Relaxed structures from a DFT study of these cases:
- Ag on Rh's site in Rh (Fm-3m)
- dissolved Ag in Rh (Fm-3m)
- Ag migration by the vacancy mechanism in Rh (Fm-3m)

They can include metastable forms and reference structures, such as a clean host or a free molecule. Learned potentials proposed many of the starting structures, and made any amorphous part.

The perfect supercell (Rh108), relaxed in r2SCAN:
108
Lattice="0 -11.4041 0 -11.4041 0 0 0 0 -11.4041" pbc="T T T"
Rh -7.609 -9.504 -9.503
Rh -3.807 -9.504 -9.503
Rh -0.006 -9.504 -9.503
Rh -9.509 -7.604 -9.503
Rh -5.708 -7.604 -9.503
Rh -1.906 -7.604 -9.503
Rh -7.609 -5.703 -9.503
Rh -3.807 -5.703 -9.503
Rh -0.006 -5.703 -9.503
Rh -9.509 -3.802 -9.503
Rh -5.708 -3.802 -9.503
Rh -1.907 -3.802 -9.503
Rh -7.609 -1.902 -9.503
Rh -3.807 -1.902 -9.503
Rh -0.006 -1.901 -9.503
Rh -9.509 -0.001 -9.503
Rh -5.708 -0.001 -9.503
Rh -1.907 -0.001 -9.503
Rh -9.509 -9.504 -7.603
Rh -5.708 -9.504 -7.602
Rh -1.907 -9.504 -7.602
Rh -7.609 -7.604 -7.602
Rh -3.807 -7.604 -7.602
Rh -0.006 -7.604 -7.602
Rh -9.509 -5.703 -7.603
Rh -5.708 -5.703 -7.603
Rh -1.907 -5.703 -7.603
Rh -7.609 -3.802 -7.602
Rh -3.807 -3.803 -7.603
Rh -0.006 -3.802 -7.603
Rh -9.509 -1.902 -7.602
Rh -5.708 -1.901 -7.602
Rh -1.907 -1.902 -7.602
Rh -7.609 -0.001 -7.602
Rh -3.807 -0.001 -7.603
Rh -0.006 -0.001 -7.603
Rh -7.609 -9.504 -5.702
Rh -3.807 -9.504 -5.702
Rh -0.006 -9.504 -5.702
Rh -9.509 -7.604 -5.702
Rh -5.708 -7.604 -5.702
Rh -1.907 -7.604 -5.702
Rh -7.609 -5.703 -5.702
Rh -3.807 -5.703 -5.702
Rh -0.006 -5.703 -5.702
Rh -9.509 -3.802 -5.702
Rh -5.708 -3.802 -5.702
Rh -1.906 -3.802 -5.702
Rh -7.609 -1.902 -5.702
Rh -3.807 -1.902 -5.702
Rh -0.006 -1.902 -5.702
Rh -9.509 -0.001 -5.702
Rh -5.708 -0.001 -5.702
Rh -1.907 -0.001 -5.702
Rh -9.509 -9.504 -3.801
Rh -5.708 -9.504 -3.801
Rh -1.907 -9.504 -3.801
Rh -7.609 -7.604 -3.801
Rh -3.807 -7.604 -3.801
Rh -0.006 -7.604 -3.801
Rh -9.509 -5.703 -3.801
Rh -5.708 -5.703 -3.801
Rh -1.906 -5.703 -3.801
Rh -7.609 -3.802 -3.801
Rh -3.807 -3.802 -3.801
Rh -0.006 -3.802 -3.801
Rh -9.509 -1.902 -3.801
Rh -5.708 -1.901 -3.801
Rh -1.906 -1.902 -3.801
Rh -7.609 -0.001 -3.801
Rh -3.807 -0.001 -3.801
Rh -0.006 -0.001 -3.801
Rh -7.609 -9.504 -1.9
Rh -3.807 -9.504 -1.9
Rh -0.006 -9.504 -1.9
Rh -9.509 -7.604 -1.9
Rh -5.708 -7.604 -1.9
Rh -1.907 -7.604 -1.9
Rh -7.609 -5.703 -1.9
Rh -3.807 -5.703 -1.9
Rh -0.006 -5.703 -1.9
Rh -9.509 -3.802 -1.9
Rh -5.708 -3.802 -1.9
Rh -1.907 -3.802 -1.9
Rh -7.609 -1.901 -1.9
Rh -3.807 -1.902 -1.9
Rh -0.006 -1.901 -1.9
Rh -9.509 -0.001 -1.9
Rh -5.708 -0.001 -1.9
Rh -1.907 -0.001 -1.9
Rh -9.509 -9.504 0
Rh -5.708 -9.504 0
Rh -1.907 -9.504 0
Rh -7.609 -7.604 0
Rh -3.807 -7.604 0
Rh -0.006 -7.604 0
Rh -9.509 -5.703 0
Rh -5.708 -5.703 0
Rh -1.907 -5.703 0
Rh -7.609 -3.802 0
Rh -3.807 -3.802 0
Rh -0.006 -3.802 0
Rh -9.509 -1.902 0
Rh -5.708 -1.902 0
Rh -1.907 -1.902 0
Rh -7.609 -0.001 0
Rh -3.807 -0.001 0
Rh -0.006 -0.001 0
